Relaxed structures from a DFT study of the Σ55 (9-52)[11-2] symmetric tilt grain boundary in fcc Cu

They can include metastable forms and reference structures, such as a clean host or a free molecule. Learned potentials proposed many of the starting structures, and made any amorphous part.

One form of the boundary (Cu148), relaxed in r2SCAN:
148
Lattice="4.3793 0 0 1.4598 15.31 0 0 0 25.8042" pbc="T T T"
Cu 3.663 1.161 0.073
Cu 4.464 5.519 0.141
Cu 4.345 12.128 0.056
Cu 5.071 9.719 0.69
Cu 1.456 14.046 0.742
Cu 0.799 3.083 0.761
Cu 1.43 7.43 1.159
Cu 2.165 11.737 1.241
Cu 1.467 0.771 1.256
Cu 2.277 5.128 1.296
Cu 2.958 2.664 2.011
Cu 2.866 9.319 1.975
Cu 3.618 13.644 2.02
Cu 3.656 7.018 2.318
Cu 3.672 0.355 2.378
Cu 4.47 4.688 2.387
Cu 4.38 11.326 2.372
Cu 1.481 0.098 3.543
Cu 0.66 2.417 3.543
Cu 2.283 4.379 3.543
Cu 1.463 6.668 3.543
Cu 4.97 9.028 3.543
Cu 2.19 11.065 3.543
Cu 1.341 13.397 3.543
Cu 3.672 0.355 4.709
Cu 4.47 4.688 4.699
Cu 4.38 11.326 4.714
Cu 3.656 7.018 4.768
Cu 2.958 2.664 5.076
Cu 2.866 9.319 5.111
Cu 3.618 13.644 5.066
Cu 1.467 0.771 5.831
Cu 2.277 5.128 5.79
Cu 2.165 11.737 5.846
Cu 1.43 7.43 5.927
Cu 0.799 3.083 6.325
Cu 1.456 14.046 6.344
Cu 5.071 9.719 6.396
Cu 4.464 5.519 6.945
Cu 3.663 1.161 7.014
Cu 4.345 12.128 7.03
Cu 3.6 7.817 7.143
Cu 2.989 3.519 7.528
Cu 2.874 10.143 7.617
Cu 3.646 14.478 7.561
Cu 2.262 5.908 8.099
Cu 1.483 1.562 8.196
Cu 2.156 12.524 8.221
Cu 1.406 8.207 8.341
Cu 0.794 3.931 8.739
Cu 5.058 10.555 8.837
Cu 1.458 14.893 8.783
Cu 4.442 6.305 9.273
Cu 3.679 1.972 9.384
Cu 4.346 12.933 9.411
Cu 3.591 8.609 9.534
Cu 2.976 4.344 9.942
Cu 2.19 0 9.994
Cu 2.863 10.966 10.046
Cu 2.248 6.701 10.454
Cu 1.493 2.377 10.577
Cu 2.16 13.338 10.605
Cu 1.397 9.005 10.715
Cu 4.381 0.417 11.205
Cu 0.781 4.755 11.152
Cu 5.045 11.379 11.25
Cu 4.433 7.103 11.647
Cu 3.683 2.786 11.767
Cu 4.356 13.748 11.792
Cu 3.577 9.402 11.889
Cu 2.193 0.832 12.427
Cu 2.965 5.167 12.371
Cu 2.851 11.791 12.461
Cu 2.239 7.493 12.846
Cu 1.494 3.182 12.958
Cu 1.375 9.791 13.043
Cu 2.176 14.149 12.975
Cu 4.383 1.264 13.644
Cu 0.768 5.591 13.592
Cu 5.04 12.227 13.663
Cu 3.674 3.573 14.143
Cu 4.409 7.88 14.061
Cu 3.562 10.182 14.198
Cu 4.372 14.539 14.158
Cu 2.221 1.666 14.922
Cu 2.973 5.991 14.877
Cu 2.881 12.646 14.913
Cu 2.183 8.292 15.22
Cu 1.459 3.984 15.274
Cu 1.369 10.622 15.289
Cu 2.167 14.955 15.28
Cu 4.498 1.913 16.445
Cu 3.649 4.245 16.445
Cu 0.869 6.282 16.445
Cu 4.376 8.642 16.445
Cu 3.556 10.931 16.445
Cu 5.179 12.893 16.445
Cu 4.358 15.212 16.445
Cu 1.459 3.984 17.616
Cu 1.369 10.622 17.601
Cu 2.167 14.955 17.611
Cu 2.183 8.292 17.67
Cu 2.221 1.666 17.968
Cu 2.973 5.991 18.013
Cu 2.881 12.646 17.978
Cu 3.674 3.573 18.748
Cu 3.562 10.182 18.692
Cu 4.372 14.539 18.733
Cu 4.409 7.88 18.829
Cu 4.383 1.264 19.246
Cu 5.04 12.227 19.227
Cu 0.768 5.591 19.298
Cu 1.375 9.791 19.847
Cu 1.494 3.182 19.933
Cu 2.176 14.149 19.916
Cu 2.239 7.493 20.045
Cu 2.851 11.791 20.43
Cu 2.193 0.832 20.463
Cu 2.965 5.167 20.519
Cu 3.577 9.402 21.001
Cu 3.683 2.786 21.123
Cu 4.356 13.748 21.098
Cu 4.433 7.103 21.243
Cu 5.045 11.379 21.641
Cu 4.381 0.417 21.685
Cu 0.781 4.755 21.739
Cu 1.397 9.005 22.175
Cu 1.493 2.377 22.314
Cu 2.16 13.338 22.286
Cu 2.248 6.701 22.436
Cu 2.863 10.966 22.844
Cu 2.19 0 22.896
Cu 2.976 4.344 22.948
Cu 3.591 8.609 23.356
Cu 3.679 1.972 23.507
Cu 4.346 12.933 23.479
Cu 4.442 6.305 23.617
Cu 5.058 10.555 24.054
Cu 1.458 14.893 24.108
Cu 0.794 3.931 24.152
Cu 1.406 8.207 24.549
Cu 1.483 1.562 24.694
Cu 2.156 12.524 24.669
Cu 2.262 5.908 24.792
Cu 2.874 10.143 25.273
Cu 3.646 14.478 25.329
Cu 2.989 3.519 25.363
Cu 3.6 7.817 25.748

One form of the boundary (Cu148), relaxed in r2SCAN:
148
Lattice="4.3793 0 0 1.4598 15.31 0 0 0 25.804" pbc="T T T"
Cu 2.857 1.35 0.076
Cu 3.62 5.683 0.187
Cu 4.412 10.032 0.214
Cu 5.167 14.356 0.337
Cu 4.323 3.311 0.745
Cu 0.73 7.655 0.797
Cu 1.516 11.999 0.849
Cu 0.672 0.954 1.257
Cu 1.427 5.278 1.38
Cu 2.219 9.627 1.408
Cu 2.982 13.96 1.518
Cu 2.139 2.9 1.954
Cu 2.918 7.238 2.008
Cu 3.714 11.586 2.052
Cu 2.865 0.552 2.45
Cu 3.616 4.869 2.57
Cu 4.403 9.217 2.595
Cu 5.181 13.563 2.692
Cu 4.334 2.488 3.174
Cu 0.726 6.823 3.23
Cu 1.529 11.174 3.264
Cu 0.68 0.162 3.649
Cu 1.426 4.473 3.761
Cu 2.204 8.816 3.777
Cu 3.004 13.174 3.846
Cu 2.152 2.064 4.395
Cu 2.916 6.391 4.447
Cu 3.719 10.738 4.466
Cu 3.624 4.082 4.946
Cu 4.35 15.085 4.864
Cu 4.387 8.426 4.961
Cu 5.197 12.783 5.001
Cu 4.326 1.664 5.68
Cu 0.699 5.989 5.725
Cu 1.499 10.319 5.716
Cu 2.196 14.673 6.023
Cu 1.461 3.671 6.077
Cu 2.212 8.01 6.083
Cu 3.011 12.343 6.092
Cu 2.051 1.373 7.248
Cu 3.65 3.41 7.248
Cu 2.801 5.742 7.248
Cu 4.401 7.753 7.248
Cu 3.58 10.072 7.248
Cu 5.203 12.034 7.248
Cu 4.383 14.323 7.248
Cu 1.461 3.671 8.419
Cu 2.212 8.01 8.414
Cu 3.011 12.343 8.404
Cu 2.196 14.673 8.473
Cu 4.326 1.664 8.816
Cu 0.699 5.989 8.771
Cu 1.499 10.319 8.781
Cu 4.387 8.426 9.535
Cu 5.197 12.783 9.495
Cu 3.624 4.082 9.55
Cu 4.35 15.085 9.632
Cu 2.916 6.391 10.049
Cu 3.719 10.738 10.03
Cu 2.152 2.064 10.101
Cu 1.426 4.473 10.735
Cu 2.204 8.816 10.719
Cu 3.004 13.174 10.65
Cu 0.68 0.162 10.848
Cu 1.529 11.174 11.232
Cu 4.334 2.488 11.322
Cu 0.726 6.823 11.266
Cu 5.181 13.563 11.804
Cu 3.616 4.869 11.926
Cu 4.403 9.217 11.901
Cu 2.865 0.552 12.046
Cu 3.714 11.586 12.444
Cu 2.139 2.9 12.542
Cu 2.918 7.238 12.488
Cu 2.982 13.96 12.978
Cu 1.427 5.278 13.116
Cu 2.219 9.627 13.089
Cu 0.672 0.954 13.239
Cu 1.516 11.999 13.647
Cu 0.73 7.655 13.699
Cu 4.323 3.311 13.751
Cu 5.167 14.356 14.159
Cu 3.62 5.683 14.31
Cu 4.412 10.032 14.282
Cu 2.857 1.35 14.42
Cu 2.921 8.072 14.91
Cu 3.7 12.41 14.856
Cu 2.125 3.724 14.954
Cu 2.974 14.758 15.352
Cu 1.436 6.093 15.497
Cu 2.223 10.441 15.472
Cu 0.658 1.747 15.594
Cu 5.113 8.488 16.132
Cu 1.505 12.822 16.076
Cu 4.31 4.136 16.166
Cu 5.159 15.148 16.551
Cu 2.835 2.136 16.748
Cu 3.635 6.494 16.679
Cu 4.413 10.837 16.663
Cu 2.923 8.919 17.349
Cu 3.687 13.246 17.297
Cu 2.12 4.572 17.368
Cu 1.489 0.225 17.766
Cu 2.215 11.229 17.848
Cu 0.642 2.527 17.903
Cu 1.452 6.884 17.863
Cu 4.34 4.991 18.618
Cu 5.14 9.321 18.627
Cu 1.513 13.646 18.582
Cu 3.643 0.637 18.925
Cu 2.828 2.967 18.994
Cu 3.627 7.3 18.985
Cu 4.378 11.639 18.979
Cu 1.456 0.988 20.15
Cu 0.636 3.276 20.15
Cu 2.259 5.238 20.15
Cu 1.438 7.557 20.15
Cu 3.038 9.568 20.15
Cu 2.189 11.9 20.15
Cu 3.788 13.937 20.15
Cu 2.828 2.967 21.306
Cu 3.627 7.3 21.316
Cu 4.378 11.639 21.321
Cu 3.643 0.637 21.375
Cu 4.34 4.991 21.682
Cu 5.14 9.321 21.673
Cu 1.513 13.646 21.718
Cu 0.642 2.527 22.397
Cu 1.452 6.884 22.437
Cu 1.489 0.225 22.534
Cu 2.215 11.229 22.452
Cu 2.12 4.572 22.932
Cu 2.923 8.919 22.951
Cu 3.687 13.246 23.003
Cu 2.835 2.136 23.552
Cu 3.635 6.494 23.621
Cu 4.413 10.837 23.637
Cu 5.159 15.148 23.749
Cu 4.31 4.136 24.134
Cu 5.113 8.488 24.168
Cu 1.505 12.822 24.224
Cu 0.658 1.747 24.706
Cu 1.436 6.093 24.803
Cu 2.223 10.441 24.828
Cu 2.974 14.758 24.948
Cu 2.125 3.724 25.346
Cu 2.921 8.072 25.39
Cu 3.7 12.41 25.444

One form of the boundary (Cu146), relaxed in r2SCAN:
146
Lattice="4.3793 0 0 1.4598 15.31 0 0 0 25.4433" pbc="T T T"
Cu 4.043 1.167 0.163
Cu 4.75 5.471 0.374
Cu 1.089 9.839 0.463
Cu 1.796 14.143 0.674
Cu 1.116 3.094 0.899
Cu 1.826 7.449 1.005
Cu 2.538 11.808 1.112
Cu 1.843 0.748 1.385
Cu 2.57 5.046 1.574
Cu 3.292 9.413 1.658
Cu 3.975 13.723 1.897
Cu 3.309 2.679 2.083
Cu 4.018 7.029 2.175
Cu 4.736 11.402 2.282
Cu 4.026 0.326 2.613
Cu 4.767 4.616 2.784
Cu 1.115 8.991 2.863
Cu 1.778 13.319 3.124
Cu 1.121 2.272 3.272
Cu 1.822 6.617 3.34
Cu 2.557 11.006 3.424
Cu 3.295 15.209 3.84
Cu 2.581 4.17 3.993
Cu 3.312 8.531 4.052
Cu 3.974 12.929 4.372
Cu 3.328 1.866 4.458
Cu 4.007 6.207 4.505
Cu 4.74 10.608 4.572
Cu 5.47 14.801 5.133
Cu 0.364 3.758 5.27
Cu 1.088 8.086 5.289
Cu 1.813 12.499 5.542
Cu 1.177 1.452 5.6
Cu 1.836 5.779 5.618
Cu 2.539 10.134 5.634
Cu 3.37 1.187 6.779
Cu 2.471 3.508 6.779
Cu 4.027 5.523 6.779
Cu 3.17 7.831 6.779
Cu 4.722 9.795 6.779
Cu 3.992 12.113 6.779
Cu 3.159 14.482 6.779
Cu 1.836 5.779 7.941
Cu 2.539 10.134 7.924
Cu 1.177 1.452 7.958
Cu 1.813 12.499 8.017
Cu 0.364 3.758 8.289
Cu 1.088 8.086 8.27
Cu 5.47 14.801 8.425
Cu 4.74 10.608 8.987
Cu 3.328 1.866 9.101
Cu 4.007 6.207 9.053
Cu 3.974 12.929 9.187
Cu 3.312 8.531 9.506
Cu 2.581 4.17 9.565
Cu 3.295 15.209 9.719
Cu 2.557 11.006 10.135
Cu 1.822 6.617 10.218
Cu 1.121 2.272 10.287
Cu 1.778 13.319 10.435
Cu 1.115 8.991 10.696
Cu 4.767 4.616 10.775
Cu 4.026 0.326 10.945
Cu 4.736 11.402 11.277
Cu 4.018 7.029 11.384
Cu 3.309 2.679 11.475
Cu 3.975 13.723 11.662
Cu 3.292 9.413 11.9
Cu 2.57 5.046 11.985
Cu 1.843 0.748 12.174
Cu 2.538 11.808 12.447
Cu 1.826 7.449 12.553
Cu 1.116 3.094 12.66
Cu 1.796 14.143 12.885
Cu 1.089 9.839 13.095
Cu 4.75 5.471 13.185
Cu 4.043 1.167 13.395
Cu 4.723 12.216 13.621
Cu 4.013 7.861 13.727
Cu 3.301 3.502 13.833
Cu 3.996 14.562 14.106
Cu 3.269 10.264 14.296
Cu 2.547 5.897 14.38
Cu 1.864 1.587 14.619
Cu 2.53 12.631 14.805
Cu 1.821 8.281 14.896
Cu 1.103 3.908 15.003
Cu 1.813 14.984 15.335
Cu 1.072 10.694 15.505
Cu 4.724 6.319 15.585
Cu 4.061 1.992 15.845
Cu 4.718 13.038 15.994
Cu 3.282 4.304 16.145
Cu 4.017 8.693 16.062
Cu 2.544 0.101 16.562
Cu 3.258 11.14 16.715
Cu 2.527 6.779 16.774
Cu 1.865 2.381 17.094
Cu 1.832 9.103 17.227
Cu 2.511 13.444 17.18
Cu 1.099 4.702 17.294
Cu 0.369 0.509 17.855
Cu 4.751 7.224 18.01
Cu 5.475 11.552 17.992
Cu 4.026 2.811 18.264
Cu 4.003 9.531 18.339
Cu 4.662 13.858 18.322
Cu 3.3 5.176 18.356
Cu 2.68 0.828 19.501
Cu 1.847 3.197 19.501
Cu 1.117 5.515 19.501
Cu 2.669 7.479 19.501
Cu 1.812 9.787 19.501
Cu 3.368 11.802 19.501
Cu 2.469 14.123 19.501
Cu 3.3 5.176 20.646
Cu 4.026 2.811 20.738
Cu 4.003 9.531 20.663
Cu 4.662 13.858 20.68
Cu 4.751 7.224 20.992
Cu 5.475 11.552 21.01
Cu 0.369 0.509 21.147
Cu 1.099 4.702 21.708
Cu 1.832 9.103 21.775
Cu 2.511 13.444 21.822
Cu 1.865 2.381 21.908
Cu 2.527 6.779 22.228
Cu 3.258 11.14 22.287
Cu 2.544 0.101 22.44
Cu 3.282 4.304 22.857
Cu 4.017 8.693 22.94
Cu 4.718 13.038 23.008
Cu 4.061 1.992 23.157
Cu 4.724 6.319 23.417
Cu 1.072 10.694 23.497
Cu 1.813 14.984 23.667
Cu 1.103 3.908 23.999
Cu 1.821 8.281 24.106
Cu 2.53 12.631 24.197
Cu 1.864 1.587 24.383
Cu 2.547 5.897 24.622
Cu 3.269 10.264 24.706
Cu 3.996 14.562 24.896
Cu 3.301 3.502 25.169
Cu 4.013 7.861 25.275
Cu 4.723 12.216 25.381

One form of the boundary (Cu140), relaxed in r2SCAN:
140
Lattice="4.3793 0 0 1.4598 15.31 0 0 0 24.2723" pbc="T T T"
Cu 4.016 7.445 0.014
Cu 4.772 11.721 0.198
Cu 4.018 0.767 0.357
Cu 4.719 5.095 0.556
Cu 1.105 9.384 0.69
Cu 1.838 13.701 0.824
Cu 1.065 2.764 0.986
Cu 1.833 7.048 1.18
Cu 2.575 11.294 1.409
Cu 1.839 0.343 1.55
Cu 2.532 4.682 1.736
Cu 3.296 8.972 1.903
Cu 4.022 13.263 1.988
Cu 3.255 2.364 2.132
Cu 4.043 6.635 2.42
Cu 4.761 10.858 2.617
Cu 5.491 15.168 2.721
Cu 4.699 4.314 3.062
Cu 1.129 8.597 3.12
Cu 1.825 12.843 3.168
Cu 1.03 1.933 3.287
Cu 1.87 6.274 3.498
Cu 2.555 10.471 3.901
Cu 3.261 14.69 3.911
Cu 2.518 3.823 4.172
Cu 3.187 1.402 4.323
Cu 3.37 8.207 4.268
Cu 4.054 12.421 4.306
Cu 1.012 0.96 5.477
Cu 4.552 3.165 5.477
Cu 1.05 5.274 5.477
Cu 3.298 6.047 5.477
Cu 1.174 7.749 5.477
Cu 4.69 10.146 5.477
Cu 1.872 12.189 5.477
Cu 5.259 14.427 5.477
Cu 3.187 1.402 6.632
Cu 4.054 12.421 6.648
Cu 3.37 8.207 6.686
Cu 2.518 3.823 6.783
Cu 3.261 14.69 7.044
Cu 2.555 10.471 7.054
Cu 1.87 6.274 7.456
Cu 1.03 1.933 7.668
Cu 1.129 8.597 7.834
Cu 1.825 12.843 7.786
Cu 4.699 4.314 7.893
Cu 5.491 15.168 8.233
Cu 4.761 10.858 8.337
Cu 4.043 6.635 8.534
Cu 3.255 2.364 8.823
Cu 4.022 13.263 8.967
Cu 3.296 8.972 9.052
Cu 2.532 4.682 9.219
Cu 1.839 0.343 9.405
Cu 2.575 11.294 9.546
Cu 1.833 7.048 9.775
Cu 1.065 2.764 9.968
Cu 1.838 13.701 10.13
Cu 1.105 9.384 10.264
Cu 4.719 5.095 10.399
Cu 4.018 0.767 10.597
Cu 4.772 11.721 10.757
Cu 4.016 7.445 10.941
Cu 3.257 3.167 11.161
Cu 4.023 14.125 11.313
Cu 3.301 9.799 11.459
Cu 2.538 5.511 11.632
Cu 1.816 1.185 11.778
Cu 2.582 12.143 11.93
Cu 1.823 7.865 12.15
Cu 1.067 3.589 12.334
Cu 1.821 14.543 12.494
Cu 1.12 10.215 12.692
Cu 4.734 5.927 12.826
Cu 4.001 1.609 12.961
Cu 4.774 12.546 13.122
Cu 4.006 8.262 13.316
Cu 3.264 4.016 13.545
Cu 4 14.967 13.686
Cu 3.308 10.628 13.872
Cu 2.543 6.338 14.039
Cu 1.817 2.047 14.124
Cu 2.584 12.946 14.268
Cu 1.796 8.675 14.556
Cu 1.078 4.452 14.753
Cu 0.348 0.142 14.858
Cu 1.14 10.996 15.198
Cu 4.014 2.467 15.304
Cu 4.71 6.713 15.257
Cu 4.809 13.377 15.423
Cu 3.969 9.036 15.635
Cu 2.578 0.62 16.047
Cu 3.284 4.839 16.037
Cu 3.321 11.487 16.308
Cu 1.785 2.889 16.443
Cu 2.469 7.103 16.405
Cu 2.652 13.908 16.459
Cu 0.58 0.884 17.614
Cu 3.967 3.121 17.614
Cu 1.149 5.164 17.614
Cu 4.665 7.561 17.614
Cu 2.541 9.263 17.614
Cu 4.789 10.036 17.614
Cu 1.287 12.145 17.614
Cu 4.827 14.35 17.614
Cu 1.785 2.889 18.785
Cu 2.469 7.103 18.822
Cu 2.652 13.908 18.768
Cu 3.321 11.487 18.919
Cu 2.578 0.62 19.18
Cu 3.284 4.839 19.19
Cu 3.969 9.036 19.592
Cu 4.809 13.377 19.804
Cu 4.014 2.467 19.923
Cu 4.71 6.713 19.97
Cu 1.14 10.996 20.029
Cu 0.348 0.142 20.369
Cu 1.078 4.452 20.474
Cu 1.796 8.675 20.671
Cu 2.584 12.946 20.959
Cu 1.817 2.047 21.103
Cu 2.543 6.338 21.188
Cu 3.308 10.628 21.355
Cu 4 14.967 21.541
Cu 3.264 4.016 21.682
Cu 4.006 8.262 21.911
Cu 4.774 12.546 22.105
Cu 4.001 1.609 22.266
Cu 4.734 5.927 22.401
Cu 1.12 10.215 22.535
Cu 1.821 14.543 22.733
Cu 1.067 3.589 22.893
Cu 1.823 7.865 23.077
Cu 2.582 12.143 23.297
Cu 1.816 1.185 23.449
Cu 2.538 5.511 23.595
Cu 3.301 9.799 23.768
Cu 4.023 14.125 23.914
Cu 3.257 3.167 24.066

The cleaved cell (Cu148), relaxed in r2SCAN:
148
Lattice="4.3793 0 0 1.4598 15.31 0 0 0 38.8042" pbc="T T F"
Cu 3.602 12.82 6.747
Cu 2.2 4.176 7.097
Cu 2.906 15.161 7.228
Cu 2.163 10.889 7.341
Cu 1.482 6.51 7.547
Cu 0.758 2.23 7.677
Cu 1.424 13.238 7.762
Cu 5.136 8.885 7.963
Cu 4.401 4.588 8.121
Cu 3.646 0.296 8.27
Cu 4.375 11.233 8.413
Cu 3.677 6.951 8.586
Cu 2.96 2.625 8.796
Cu 3.657 13.648 8.999
Cu 2.935 9.291 9.056
Cu 2.246 5.011 9.354
Cu 1.463 0.716 9.507
Cu 2.179 11.687 9.649
Cu 1.489 7.376 9.815
Cu 0.749 3.075 10.036
Cu 1.45 14.063 10.177
Cu 5.105 9.733 10.304
Cu 4.417 5.429 10.542
Cu 3.646 1.118 10.696
Cu 4.364 12.098 10.822
Cu 3.664 7.777 10.99
Cu 2.937 3.48 11.219
Cu 3.632 14.477 11.363
Cu 2.911 10.132 11.481
Cu 2.225 5.84 11.726
Cu 1.456 1.531 11.893
Cu 2.171 12.509 12.015
Cu 1.469 8.184 12.175
Cu 0.748 3.9 12.431
Cu 1.44 14.892 12.562
Cu 5.094 10.554 12.679
Cu 4.417 6.253 12.935
Cu 3.648 1.951 13.09
Cu 4.358 12.925 13.199
Cu 3.655 8.59 13.358
Cu 2.939 4.316 13.628
Cu 2.17 -0.002 13.755
Cu 2.898 10.964 13.869
Cu 2.233 6.663 14.129
Cu 1.46 2.364 14.284
Cu 2.167 13.337 14.383
Cu 1.457 8.994 14.522
Cu 0.749 4.735 14.842
Cu 4.358 0.422 14.958
Cu 5.075 11.383 15.062
Cu 4.429 7.076 15.346
Cu 3.651 2.783 15.485
Cu 4.357 13.752 15.563
Cu 3.637 9.393 15.693
Cu 2.94 5.149 16.057
Cu 2.172 0.844 16.166
Cu 2.878 11.797 16.259
Cu 2.243 7.473 16.552
Cu 1.465 3.187 16.674
Cu 2.175 14.164 16.733
Cu 1.438 9.785 16.831
Cu 0.747 5.578 17.287
Cu 4.363 1.284 17.379
Cu 5.064 12.252 17.456
Cu 4.423 7.865 17.792
Cu 3.646 3.59 17.874
Cu 4.372 14.574 17.907
Cu 3.631 10.186 17.979
Cu 2.948 5.988 18.561
Cu 2.203 1.694 18.655
Cu 2.907 12.693 18.677
Cu 2.203 8.294 18.947
Cu 1.429 4.004 19.004
Cu 1.448 10.647 19.046
Cu 2.163 14.994 19.024
Cu 4.481 1.956 20.176
Cu 3.62 4.288 20.184
Cu 0.871 6.315 20.182
Cu 4.403 8.689 20.179
Cu 3.639 10.998 20.188
Cu 5.211 12.952 20.184
Cu 4.351 15.255 20.191
Cu 1.443 10.675 21.336
Cu 1.431 4.025 21.356
Cu 2.204 8.319 21.408
Cu 2.163 15.01 21.353
Cu 2.206 1.712 21.709
Cu 2.91 12.708 21.693
Cu 2.958 6.011 21.782
Cu 3.625 10.204 22.401
Cu 3.651 3.608 22.496
Cu 4.372 14.59 22.478
Cu 4.427 7.889 22.574
Cu 5.062 12.274 22.93
Cu 4.368 1.306 22.993
Cu 0.754 5.604 23.078
Cu 1.431 9.812 23.545
Cu 2.177 14.185 23.647
Cu 1.472 3.215 23.686
Cu 2.25 7.505 23.798
Cu 2.875 11.823 24.121
Cu 2.176 0.87 24.204
Cu 2.95 5.181 24.288
Cu 3.634 9.423 24.687
Cu 4.361 13.774 24.826
Cu 3.661 2.809 24.883
Cu 4.436 7.107 25.02
Cu 5.073 11.408 25.321
Cu 4.365 0.444 25.417
Cu 0.76 4.765 25.523
Cu 1.458 9.024 25.847
Cu 2.169 13.36 26.003
Cu 1.467 2.395 26.076
Cu 2.244 6.696 26.213
Cu 2.895 10.996 26.514
Cu 2.173 0.025 26.619
Cu 2.947 4.349 26.718
Cu 3.657 8.626 27.015
Cu 4.359 12.944 27.199
Cu 3.653 1.979 27.274
Cu 4.429 6.289 27.43
Cu 5.096 10.584 27.708
Cu 1.443 14.916 27.819
Cu 0.755 3.931 27.934
Cu 1.482 8.22 28.189
Cu 2.17 12.545 28.377
Cu 1.461 1.564 28.467
Cu 2.24 5.878 28.613
Cu 2.926 10.188 28.89
Cu 3.637 14.505 29.003
Cu 2.941 3.525 29.117
Cu 3.693 7.818 29.357
Cu 4.383 12.108 29.623
Cu 3.658 1.156 29.651
Cu 4.444 5.458 29.801
Cu 5.124 9.763 30.118
Cu 1.456 14.057 30.242
Cu 0.766 3.073 30.356
Cu 1.483 7.393 30.588
Cu 2.207 11.707 30.723
Cu 1.445 0.748 30.891
Cu 2.213 5.034 31.034
Cu 2.933 9.31 31.157
Cu 3.621 13.719 31.323
Cu 2.938 2.688 31.475
Cu 3.668 6.948 31.619
Cu 3.623 0.336 31.911
Cu 4.393 4.619 32.057

The cleaved cell (Cu148), relaxed in r2SCAN:
148
Lattice="4.3793 0 0 1.4598 15.31 0 0 0 38.8042" pbc="T T F"
Cu 3.689 6.07 6.672
Cu 3.601 12.822 6.968
Cu 2.205 4.204 7.275
Cu 2.909 15.161 7.451
Cu 2.158 10.896 7.561
Cu 1.499 6.543 7.707
Cu 0.773 2.225 7.903
Cu 1.423 13.244 7.983
Cu 5.123 8.888 8.162
Cu 4.424 4.56 8.366
Cu 3.647 0.3 8.495
Cu 4.374 11.237 8.637
Cu 3.692 6.985 8.861
Cu 2.952 2.632 9.013
Cu 3.658 13.649 9.223
Cu 2.919 9.306 9.285
Cu 2.241 5.011 9.598
Cu 1.467 0.715 9.733
Cu 2.175 11.692 9.873
Cu 1.496 7.376 10.048
Cu 0.749 3.077 10.256
Cu 1.451 14.067 10.401
Cu 5.099 9.731 10.519
Cu 4.42 5.433 10.771
Cu 3.648 1.12 10.921
Cu 4.363 12.1 11.047
Cu 3.668 7.783 11.225
Cu 2.945 3.478 11.449
Cu 3.634 14.479 11.589
Cu 2.908 10.137 11.707
Cu 2.231 5.845 11.966
Cu 1.458 1.537 12.113
Cu 2.171 12.512 12.24
Cu 1.471 8.19 12.41
Cu 0.756 3.902 12.656
Cu 1.442 14.895 12.789
Cu 5.094 10.556 12.901
Cu 4.424 6.256 13.163
Cu 3.653 1.95 13.319
Cu 4.359 12.927 13.425
Cu 3.656 8.594 13.586
Cu 2.947 4.319 13.854
Cu 2.172 0.005 13.979
Cu 2.897 10.967 14.095
Cu 2.24 6.668 14.365
Cu 1.465 2.367 14.511
Cu 2.168 13.34 14.608
Cu 1.459 8.998 14.753
Cu 0.758 4.737 15.07
Cu 4.362 0.424 15.187
Cu 5.076 11.385 15.288
Cu 4.436 7.078 15.573
Cu 3.656 2.786 15.711
Cu 4.359 13.757 15.786
Cu 3.64 9.395 15.919
Cu 2.948 5.152 16.284
Cu 2.175 0.847 16.394
Cu 2.88 11.801 16.487
Cu 2.25 7.476 16.785
Cu 1.47 3.189 16.904
Cu 2.179 14.165 16.96
Cu 1.441 9.787 17.058
Cu 0.755 5.581 17.517
Cu 4.367 1.289 17.607
Cu 5.066 12.258 17.68
Cu 4.43 7.867 18.018
Cu 3.649 3.594 18.099
Cu 4.375 14.577 18.132
Cu 3.636 10.187 18.204
Cu 2.957 5.988 18.793
Cu 2.209 1.697 18.89
Cu 2.914 12.695 18.912
Cu 1.43 4.004 19.235
Cu 2.211 8.296 19.178
Cu 2.167 14.998 19.248
Cu 1.455 10.653 19.268
Cu 4.486 1.949 20.415
Cu 3.622 4.279 20.413
Cu 0.881 6.302 20.418
Cu 4.412 8.676 20.41
Cu 3.649 10.988 20.414
Cu 5.218 12.944 20.417
Cu 4.357 15.246 20.419
Cu 1.435 4.003 21.587
Cu 2.214 8.295 21.64
Cu 1.456 10.653 21.559
Cu 2.169 14.991 21.577
Cu 2.21 1.693 21.943
Cu 2.918 12.69 21.923
Cu 2.961 5.988 22.027
Cu 3.637 10.184 22.625
Cu 3.655 3.588 22.725
Cu 4.379 14.571 22.705
Cu 4.433 7.867 22.804
Cu 4.373 1.285 23.222
Cu 5.072 12.254 23.153
Cu 0.757 5.581 23.309
Cu 1.444 9.79 23.769
Cu 1.475 3.193 23.918
Cu 2.184 14.166 23.873
Cu 2.255 7.48 24.034
Cu 2.885 11.801 24.347
Cu 2.182 0.848 24.432
Cu 2.953 5.155 24.529
Cu 3.647 9.399 24.913
Cu 3.665 2.787 25.114
Cu 4.369 13.75 25.052
Cu 4.443 7.08 25.252
Cu 5.084 11.385 25.544
Cu 4.371 0.422 25.646
Cu 0.762 4.741 25.755
Cu 1.471 8.998 26.069
Cu 2.177 13.336 26.227
Cu 1.47 2.371 26.306
Cu 2.249 6.668 26.45
Cu 2.904 10.97 26.739
Cu 2.18 0 26.843
Cu 2.949 4.321 26.96
Cu 3.67 8.598 27.243
Cu 4.366 12.918 27.424
Cu 3.657 1.957 27.504
Cu 4.431 6.257 27.67
Cu 5.105 10.56 27.929
Cu 1.452 14.89 28.045
Cu 0.758 3.906 28.167
Cu 1.495 8.194 28.41
Cu 2.178 12.519 28.6
Cu 1.47 1.541 28.693
Cu 2.239 5.852 28.848
Cu 2.934 10.158 29.112
Cu 3.643 14.48 29.229
Cu 2.953 3.501 29.359
Cu 3.711 7.779 29.582
Cu 4.388 12.079 29.846
Cu 3.676 1.124 29.871
Cu 4.446 5.403 30.093
Cu 5.127 9.733 30.338
Cu 1.461 14.025 30.466
Cu 0.755 3.078 30.598
Cu 1.492 7.355 30.805
Cu 2.21 11.675 30.945
Cu 1.438 0.721 31.118
Cu 2.245 5.002 31.205
Cu 2.931 9.284 31.376
Cu 3.622 13.686 31.547
Cu 2.934 2.637 31.644
Cu 3.67 6.937 31.825
Cu 3.618 0.298 32.132
